Computed properties of Ti3TaMg2C2 (P3m1)

Ti3TaMg2C2 was derived from Ti3TaIn2C2 (P3m1; itself a constructed crystal) by replacing In by Mg.

Our DFT code relaxed the cell in r2SCAN, with our DFT code's soft PAW datasets, plane waves to 500 eV, Gaussian smearing of 0.1 eV. A copy was also relaxed with the hybrid HISS+SOC (our DFT code) and PBEsol (our DFT code).

Computing times, on virtual CPUs of a shared AMD EPYC server
Method | k-points | One run
r2SCAN (our DFT code) | 13×13×3 | 2.1 min on 1 CPU
PBEsol (our DFT code) | 13×13×3 | 68 s on 1 CPU
SCAN (VASP) | 13×13×3 | not given
HISS+SOC (our DFT code) | 11×11×3 | 4.7 min on 16 CPUs
RPA@r2SCAN (VASP) | n/a | not given
PBEsol+DMFT (w2dynamics) | 14×14×4 | not given
One run is the wall time to compute the 8-atom cell from scratch, at fixed geometry with those k-points, plus any analysis of its bands, orbitals and charges, which differs between methods. The RPA's time for a cell covers about twenty starts of its program, on the primitive cell and several k-meshes, which count as one run. DMFT's k-points and times are for primitive cells, which can have fewer atoms, and one run covers its bands and all the iterations of its loop.

The formation energy's elemental references include diamond-cubic C. HISS+SOC tends to make a metal's bands too wide and its moments too large, so a GGA is often nearer to measurement. HISS is a doubly range-separated hybrid on PBE, with exact exchange only at middle range. The density of states is a broadened average over interpolated bands, and can be 20% or more from the value at the Fermi level itself.

data_Ti3TaMg2C2
_symmetry_space_group_name_H-M 'P3m1'
_symmetry_Int_Tables_number 156
_cell_length_a 3.099
_cell_length_b 3.099
_cell_length_c 14.872
_cell_angle_alpha 90
_cell_angle_beta 90
_cell_angle_gamma 120
loop_
_atom_site_label
_atom_site_fract_x
_atom_site_fract_y
_atom_site_fract_z
C1 0.6667 0.3333 0.4192
C2 0.6667 0.3333 0.9208
Ti1 0 0 0.9957
Ti2 0 0 0.3438
Ti3 0.3333 0.6667 0.4943
Mg1 0 0 0.6668
Mg2 0.3333 0.6667 0.1696
Ta1 0.3333 0.6667 0.8377

At 0 K, PBEsol finds no imaginary vibration at the zone centre. The RPA's numerical error is about 5 meV per atom in a crystal with a clear gap and 15 in one without, or at times three times that, so it doesn't resolve smaller differences. In RPA@r2SCAN (VASP), at the r2SCAN geometry, this crystal's formation energy from the elements is −0.449 eV/atom.

Property | r2SCAN | HISS+SOC | PBEsol
Formation energy (eV/atom) | −0.527 | n/a | −0.475
Volume per atom (Å³) | 15.46 | 15.19 | 15.18
Bulk modulus (GPa) | 110 | n/a | 110
Density of states at E_F (states/eV per atom) | 0.70 | 0.46 | 0.78
Shear modulus (GPa) | 66 | n/a | 58
Debye temperature from elasticity (K) | 467 | n/a | 436

It has no band gap in r2SCAN. It has none in HISS+SOC either. GAM in the program VASP disagrees on the formation energy, giving −0.150 eV/atom. Local-orbital PBEsol in the program CP2K has no result, as it failed a test of convergence. Dynamical mean-field theory (PBEsol+DMFT in w2dynamics; U = 3.7 eV and J = 0.57 eV on Ti d) describes the paramagnet at 600 K. Such results depend on U and J. The paramagnet is a Fermi liquid. It has a mass enhancement of 1.1 and no large unscreened d moment.